Relaxed structures: Fdd2 PdF4(010) on P63mc BeO(10-10)

1 cell of PdF4(010) on 2 of BeO(10-10), with [10-1] along [1-21-3]; the film is strained by −3.7% and −4.0% in the plane and +3.9% along its normal. The learned potential PET-MAD placed the film on the substrate, for up to three pairs of terminations. DFT then relaxed up to 6 Å on each side of the interface, with the rest of the substrate held and the rest of the film rigid, and the same atoms of each slab alone.

The interface (28 Be, 40 F, 28 O and 10 Pd atoms), relaxed in r2SCAN+rVV10:
106
Lattice="2.6887 4.3662 0 -2.6887 4.3662 0 0 0 56" pbc="T T F"
O -0.001 2.743 7.502
O -0.001 7.109 7.502
Be -0.002 4.226 7.725
Be -0.002 8.592 7.725
Be -1.345 2.197 8.136
Be 1.344 2.197 8.136
O -1.346 4.905 8.202
O 1.342 4.905 8.202
O -1.345 2.722 9.794
O 1.343 2.722 9.794
Be -1.344 4.351 9.825
Be 1.344 4.351 9.825
Be -0.001 2.193 10.546
Be 0 6.559 10.546
O 0 0.537 10.553
O 0 4.903 10.553
Be 0 0 12.107
O 0 2.716 12.107
Be 0 4.366 12.107
O 0 7.082 12.107
Be -1.344 2.183 12.883
Be 1.344 2.183 12.883
O -1.344 4.899 12.883
O 1.344 4.899 12.883
O -1.344 2.716 14.436
O 1.344 2.716 14.436
Be -1.344 4.366 14.436
Be 1.344 4.366 14.436
O 0 0.533 15.212
Be 0 2.183 15.212
O 0 4.899 15.212
Be 0 6.549 15.212
Be 0 0 16.764
O 0 2.716 16.764
Be 0 4.366 16.764
O 0 7.082 16.764
Be -1.344 2.183 17.54
Be 1.344 2.183 17.54
O -1.344 4.899 17.54
O 1.344 4.899 17.54
O -1.342 2.716 19.096
O 1.347 2.716 19.095
Be -1.343 4.362 19.098
Be 1.347 4.362 19.098
O 0.002 0.535 19.837
O 0.002 4.904 19.835
Be 0.004 2.18 19.873
Be 0.002 6.546 19.871
O 0.007 2.721 21.433
O 0.003 7.091 21.445
Be 0.005 4.361 21.464
Be 0.002 8.726 21.479
O -1.339 4.943 22.047
O 1.346 4.943 22.053
Be 1.352 6.503 22.137
Be -1.342 6.503 22.154
F 1.381 2.592 23.731
F -1.369 2.654 23.687
F -0.057 0.535 24.743
Pd -0.037 2.368 25.04
F -0.053 4.337 25.424
F 1.2 6.629 26.335
F 1.225 2.182 26.498
Pd -0.05 5.322 27.167
F 1.315 4.303 27.871
F -1.444 4.216 28.088
F -0.112 6.397 28.818
F -0.095 2.071 28.857
Pd -1.375 3.106 29.692
F -0.147 4.203 30.536
F 2.555 4.166 30.563
F 1.2 2.021 31.299
F 1.211 6.342 31.266
Pd -0.028 0.924 32.143
F -1.503 4.229 33.027
F 1.204 4.244 33.021
F -0.143 2.064 33.714
F -0.157 6.411 33.716
Pd 1.314 3.106 34.595
F 2.541 4.203 35.44
F -0.134 4.166 35.467
F 1.211 1.976 36.169
F 1.2 6.387 36.203
Pd -0.028 5.29 37.046
F -1.485 4.244 37.925
F 1.186 4.229 37.931
F -0.157 2.045 38.62
F -0.143 6.43 38.618
Pd -1.375 3.106 39.499
F -0.147 4.203 40.343
F 2.555 4.166 40.371
F 1.2 2.021 41.107
F 1.211 6.342 41.073
Pd -0.028 0.924 41.95
F -1.451 4.231 42.767
F 1.225 4.213 42.827
F -0.137 2.032 43.539
F -0.088 6.418 43.694
Pd 1.281 3.115 44.43
F -0.199 4.151 45.229
F 2.5 4.195 45.309
F 1.084 1.989 45.989
F 1.11 6.321 46.455
Pd -0.273 5.196 46.92
F 0.796 4 47.82
F -0.613 6.106 48.486

The strained slab of Fdd2 PdF4(010) alone (40 F and 10 Pd atoms), relaxed in r2SCAN+rVV10:
50
Lattice="2.6887 4.3662 0 -2.6887 4.3662 0 0 0 38.4" pbc="T T F"
F -1.21 2.745 6.81
F 1.43 2.612 7.239
F -0.141 0.564 7.862
Pd -0.097 2.364 8.223
F -0.155 4.381 8.649
F 0.97 6.695 9.421
F 1.012 2.024 9.839
Pd -0.077 5.358 10.311
F 1.413 4.389 10.852
F -1.376 4.188 11.236
F -0.079 6.396 11.975
F -0.044 2.069 12.06
Pd -1.333 3.11 12.853
F -0.106 4.207 13.697
F -0.092 8.536 13.724
F 1.252 6.346 14.427
F 1.242 2.025 14.46
Pd 0.013 0.927 15.304
F -1.462 4.233 16.188
F 1.245 4.248 16.182
F -0.102 2.067 16.875
F -0.115 6.415 16.877
Pd 1.355 3.11 17.756
F -0.093 4.17 18.628
F 2.583 4.207 18.601
F -1.436 6.346 19.33
F 1.242 6.391 19.364
Pd 0.013 5.294 20.207
F -1.444 4.248 21.086
F 1.227 4.233 21.092
F -0.115 2.049 21.781
F -0.102 6.434 21.779
Pd -1.333 3.11 22.66
F -0.106 4.207 23.504
F -0.092 8.536 23.532
F 1.252 6.346 24.234
F 1.242 2.025 24.268
Pd 0.013 0.927 25.111
F -1.409 4.235 25.928
F 1.266 4.217 25.987
F -0.096 2.036 26.7
F -0.046 6.421 26.855
Pd 1.323 3.118 27.591
F -0.158 4.155 28.39
F 2.541 4.199 28.47
F 1.126 1.993 29.15
F 1.152 6.325 29.615
Pd -0.231 5.199 30.081
F 0.837 4.004 30.981
F -0.572 6.109 31.647
